Relaxed structures: I-42d ZnSnAs2(100) on Fm-3m CaS(100)

1 cell of ZnSnAs2(100) on 4 of CaS(100), with [010] along [001]; the film is strained by −2.9% and −2.9% in the plane and +2.9% along its normal. The learned potential PET-MAD placed the film on the substrate, for up to three pairs of terminations. DFT then relaxed up to 6 Å on each side of the interface, with the rest of the substrate held and the rest of the film rigid, and the same atoms of each slab alone.

The interface (32 As, 28 Ca, 28 S, 16 Sn and 16 Zn atoms), relaxed in r2SCAN+rVV10:
120
Lattice="4.0193 4.0193 0 -8.0386 8.0386 0 0 0 56" pbc="T T F"
S -2.006 2.008 6.511
S -6.026 6.027 6.511
S -2.006 6.027 6.511
S -6.026 10.046 6.511
Ca -4.016 4.017 6.593
Ca 0.003 4.017 6.593
Ca -8.035 8.036 6.593
Ca -4.016 8.036 6.593
S 0 -0.001 9.386
Ca -2.007 2.009 9.351
S -4.019 4.019 9.386
S 0 4.019 9.386
Ca -6.027 6.028 9.351
Ca -2.007 6.028 9.351
S -4.019 8.038 9.386
Ca -6.027 10.047 9.351
Ca 0 0 12.209
S -2.01 2.01 12.209
S 2.01 2.01 12.209
Ca -4.019 4.019 12.209
Ca 0 4.019 12.209
S -6.029 6.029 12.209
S -2.01 6.029 12.209
Ca -4.019 8.039 12.209
S 0 0 15.051
Ca -2.01 2.01 15.051
Ca 2.01 2.01 15.051
S -4.019 4.019 15.051
S 0 4.019 15.051
Ca -6.029 6.029 15.051
Ca -2.01 6.029 15.051
S -4.019 8.039 15.051
Ca 0 0 17.893
S -2.01 2.01 17.893
S 2.01 2.01 17.893
Ca -4.019 4.019 17.893
Ca 0 4.019 17.893
S -6.029 6.029 17.893
S -2.01 6.029 17.893
Ca -4.019 8.039 17.893
S -0.031 0.046 20.743
S -4.015 4.045 20.705
S -0.033 3.968 20.732
Ca -1.988 6.039 20.733
Ca 1.941 6.008 20.746
S -4.014 8.026 20.709
Ca -6.006 10.042 20.741
Ca -2.038 10.071 20.72
Ca -0.084 3.831 23.531
Ca -4.084 4.199 23.494
Ca -4.002 8.001 23.542
S -2.076 10.085 23.472
Ca 0.023 0.037 23.599
S -1.923 6.038 23.621
S -5.97 10.044 23.618
S 1.756 5.999 23.666
Sn -0.104 5.98 25.942
Zn -4.824 10.102 25.927
As -0.261 3.558 26.544
As 3.604 4.32 26.544
As -4.189 4.424 26.548
As -4.364 7.821 26.519
Zn -2.205 4.029 28.049
Zn 1.678 3.988 28.051
Sn -6.438 8.021 28.114
Sn -2.309 8.087 28.1
As 1.718 6.023 29.445
As 1.832 2.112 29.596
As -2.377 5.932 29.565
As -2.296 10.058 29.755
Sn -0.28 2.017 31.092
Zn -4.302 6.048 31.087
Sn -0.283 6.047 31.091
Zn -4.3 10.057 31.084
As -4.301 8.053 32.464
As 3.637 3.92 32.593
As -0.182 8.163 32.593
As -0.281 4.032 32.723
Zn -2.29 4.028 34.095
Zn 1.727 4.038 34.098
Sn -2.289 8.046 34.103
Sn -6.312 8.057 34.103
As 1.728 6.043 35.475
As 1.828 2.134 35.605
As -2.392 5.929 35.604
As -2.29 10.061 35.734
Sn -0.28 2.017 37.114
Zn -4.302 6.048 37.109
Sn -0.283 6.047 37.114
Zn -4.3 10.057 37.106
As -4.301 8.053 38.486
As 3.637 3.92 38.615
As -0.182 8.163 38.616
As -0.281 4.032 38.745
Zn -2.29 4.028 40.117
Zn 1.727 4.038 40.12
Sn -2.289 8.046 40.125
Sn -6.312 8.057 40.125
As 1.728 6.043 41.498
As 1.828 2.134 41.627
As -2.392 5.929 41.627
As -2.29 10.061 41.756
Sn -0.28 2.017 43.136
Zn -4.302 6.048 43.132
Sn -0.283 6.047 43.136
Zn -4.3 10.057 43.128
As -4.302 8.059 44.504
As 3.586 3.883 44.567
As -0.149 8.157 44.681
As -0.287 4.067 44.763
Zn 1.743 4.176 46.115
Sn -6.378 8.045 46.067
Zn -2.247 4.214 46.236
Sn -2.298 7.993 46.195
As -1.512 2.047 47.484
As 1.002 2.151 47.485
As -2.622 10.113 47.805
As -2.004 6.012 47.869
Zn -4.308 6.044 48.006
Sn -0.282 0.973 49.499

The strained slab of I-42d ZnSnAs2(100) alone (32 As, 16 Sn and 16 Zn atoms), relaxed in r2SCAN+rVV10:
64
Lattice="4.0193 4.0193 0 -8.0386 8.0386 0 0 0 38.4" pbc="T T F"
Sn -1.802 6.067 6.983
Zn -4.296 10.035 8.251
As 3.683 4.302 8.412
As -4.258 7.702 8.507
As -0.277 4.819 8.719
As -0.173 7.324 8.73
Zn 1.89 4.068 10.071
Sn -6.401 8.017 10.107
Zn -2.107 4.054 10.175
Sn -2.272 7.97 10.232
As 1.731 6.038 11.517
As 1.796 2.139 11.601
As -2.46 5.878 11.723
As -2.318 10.048 11.788
Sn -0.312 2.013 13.164
Zn -4.334 6.043 13.16
Sn -0.315 6.043 13.164
Zn -4.332 10.053 13.156
As -4.333 8.049 14.537
As 3.605 3.916 14.666
As -0.214 8.159 14.666
As -0.312 4.028 14.795
Zn -2.322 4.024 16.167
Zn 1.696 4.034 16.171
Sn -2.321 8.042 16.175
Sn -6.344 8.053 16.175
As 1.696 6.039 17.548
As 1.796 2.13 17.677
As -2.424 5.925 17.677
As -2.322 10.056 17.806
Sn -0.312 2.013 19.186
Zn -4.334 6.043 19.182
Sn -0.315 6.043 19.186
Zn -4.332 10.053 19.178
As -4.333 8.049 20.559
As 3.605 3.916 20.688
As -0.214 8.159 20.688
As -0.312 4.028 20.817
Zn -2.322 4.024 22.19
Zn 1.696 4.034 22.193
Sn -2.321 8.042 22.198
Sn -6.344 8.053 22.198
As 1.696 6.039 23.57
As 1.796 2.13 23.699
As -2.424 5.925 23.699
As -2.322 10.056 23.829
Sn -0.312 2.013 25.209
Zn -4.334 6.043 25.204
Sn -0.315 6.043 25.209
Zn -4.332 10.053 25.201
As 3.554 3.879 26.64
As -4.334 8.055 26.577
As -0.319 4.063 26.835
As -0.18 8.153 26.754
Sn -6.41 8.04 28.14
Zn 1.711 4.172 28.188
Zn -2.279 4.21 28.309
Sn -2.329 7.989 28.268
As -1.544 2.043 29.556
As 0.97 2.146 29.558
As -2.036 6.008 29.941
As -2.654 10.109 29.877
Zn -4.34 6.04 30.079
Sn -0.314 0.968 31.572

The interface (32 As, 28 Ca, 28 S, 16 Sn and 16 Zn atoms), relaxed in r2SCAN+rVV10:
120
Lattice="4.0193 4.0193 0 -8.0386 8.0386 0 0 0 57.6" pbc="T T F"
S -2.006 2.008 6.734
S -6.026 6.027 6.734
S -2.006 6.027 6.734
S -6.026 10.046 6.734
Ca -4.016 4.017 6.816
Ca 0.003 4.017 6.816
Ca -8.035 8.036 6.816
Ca -4.016 8.036 6.816
S 0 -0.001 9.609
Ca -2.007 2.009 9.574
S -4.019 4.019 9.609
S 0 4.019 9.609
Ca -6.027 6.028 9.574
Ca -2.007 6.028 9.574
S -4.019 8.038 9.609
Ca -6.027 10.047 9.574
Ca 0 0 12.432
S -2.01 2.01 12.432
S 2.01 2.01 12.432
Ca -4.019 4.019 12.432
Ca 0 4.019 12.432
S -6.029 6.029 12.432
S -2.01 6.029 12.432
Ca -4.019 8.039 12.432
S 0 0 15.274
Ca -2.01 2.01 15.274
Ca 2.01 2.01 15.274
S -4.019 4.019 15.274
S 0 4.019 15.274
Ca -6.029 6.029 15.274
Ca -2.01 6.029 15.274
S -4.019 8.039 15.274
Ca 0 0 18.116
S -2.01 2.01 18.116
S 2.01 2.01 18.116
Ca -4.019 4.019 18.116
Ca 0 4.019 18.116
S -6.029 6.029 18.116
S -2.01 6.029 18.116
Ca -4.019 8.039 18.116
S -4.017 4.026 20.933
S -4.024 8.046 20.933
S -0.005 0.009 20.953
Ca -2.012 2.016 20.976
Ca 2.009 2.014 20.978
S 0.004 4.02 20.95
Ca -6.03 6.035 20.962
Ca -2.009 6.036 20.962
Ca -0.002 0.01 23.737
Ca -4.021 4.026 23.726
Ca -0.003 4.029 23.728
Ca -4.017 8.053 23.716
S -1.987 6.034 23.792
S -2.038 10.071 23.796
S -2.002 2.009 23.853
S 2.002 2.025 23.87
As -3.983 4.7 26.698
As -4.124 7.186 26.657
Sn -6.332 7.793 28.102
Sn -2.048 8.027 28.197
Zn -2.41 4.08 28.392
Zn 3.039 3.873 28.524
As -1.798 1.964 29.432
As -5.719 9.904 29.602
As -1.859 5.944 29.742
As -5.938 5.96 29.912
Sn 0.223 1.981 31.145
Zn -3.857 5.976 31.157
Sn 0.248 5.958 31.19
Zn -3.897 9.958 31.218
As -3.846 7.978 32.552
As -3.746 4.069 32.681
As -3.946 11.884 32.681
As 0.175 3.957 32.81
Zn -1.834 3.954 34.182
Zn 2.183 3.964 34.186
Sn -5.857 7.983 34.19
Sn -1.834 7.972 34.19
As -1.836 1.95 35.563
As -1.936 5.855 35.692
As -5.755 10.098 35.692
As -5.854 5.967 35.822
Sn 0.176 1.943 37.202
Zn -3.846 5.973 37.197
Sn 0.172 5.973 37.202
Zn -3.844 9.983 37.194
As -3.846 7.978 38.574
As -3.746 4.069 38.703
As -3.946 11.884 38.703
As 0.175 3.957 38.833
Zn -1.834 3.954 40.205
Zn 2.183 3.964 40.208
Sn -5.857 7.983 40.213
Sn -1.834 7.972 40.213
As -1.836 1.95 41.585
As -1.936 5.855 41.714
As -5.755 10.098 41.715
As -5.854 5.967 41.844
Sn 0.176 1.943 43.224
Zn -3.846 5.973 43.219
Sn 0.172 5.973 43.224
Zn -3.844 9.983 43.216
As -3.846 7.978 44.597
As -3.746 4.069 44.726
As -3.946 11.884 44.725
As 0.175 3.957 44.855
Zn 2.186 3.935 46.236
Zn -1.814 3.976 46.173
Sn -5.846 7.917 46.238
Sn -1.872 7.941 46.276
As -1.792 1.994 47.474
As -5.823 10.022 47.701
As -1.759 5.811 47.769
As -5.905 5.942 47.998
Zn -3.778 5.067 48.82
Zn -4.007 10.627 49.112
Sn 0.119 2.151 49.244
Sn 0.372 6.399 49.244
As 0.913 4.242 50.812
As 3.414 4.154 50.844

The strained slab of I-42d ZnSnAs2(100) alone (32 As, 16 Sn and 16 Zn atoms), relaxed in r2SCAN+rVV10:
64
Lattice="4.0193 4.0193 0 -8.0386 8.0386 0 0 0 38.4" pbc="T T F"
As -4.034 4.742 7.083
As -4.129 7.231 7.094
Sn -6.305 7.801 8.641
Sn -2.048 8.04 8.671
Zn -2.5 4.11 8.835
Zn 3.075 3.901 9.079
As -1.816 2.001 9.918
As -5.722 9.926 10.12
As -1.877 5.946 10.211
As -5.929 5.947 10.416
Sn 0.205 1.997 11.641
Zn -3.849 5.984 11.656
Sn 0.229 5.966 11.675
Zn -3.893 9.968 11.719
As -3.858 7.988 13.049
As -3.757 4.079 13.178
As -3.958 11.894 13.178
As 0.163 3.967 13.307
Zn -1.846 3.963 14.679
Zn 2.171 3.973 14.683
Sn -5.869 7.992 14.687
Sn -1.846 7.981 14.687
As -1.848 1.959 16.06
As -1.948 5.865 16.189
As -5.767 10.108 16.189
As -5.866 5.977 16.318
Sn 0.164 1.952 17.698
Zn -3.858 5.983 17.694
Sn 0.16 5.982 17.698
Zn -3.856 9.992 17.69
As -3.858 7.988 19.071
As -3.757 4.079 19.2
As -3.958 11.894 19.2
As 0.163 3.967 19.329
Zn -1.846 3.963 20.701
Zn 2.171 3.973 20.705
Sn -5.869 7.992 20.709
Sn -1.846 7.981 20.709
As -1.848 1.959 22.082
As -1.948 5.865 22.211
As -5.767 10.108 22.211
As -5.866 5.977 22.34
Sn 0.164 1.952 23.721
Zn -3.858 5.983 23.716
Sn 0.16 5.982 23.72
Zn -3.856 9.992 23.713
As -3.858 7.988 25.093
As -3.757 4.079 25.222
As -3.958 11.894 25.222
As 0.163 3.967 25.352
Zn 2.174 3.945 26.732
Zn -1.826 3.986 26.669
Sn -5.858 7.927 26.734
Sn -1.884 7.95 26.773
As -1.804 2.004 27.971
As -5.835 10.032 28.197
As -1.771 5.82 28.266
As -5.917 5.952 28.494
Zn -3.79 5.077 29.317
Zn -4.019 10.637 29.608
Sn 0.108 2.161 29.74
Sn 0.361 6.408 29.741
As 3.402 4.163 31.341
As 0.901 4.251 31.309
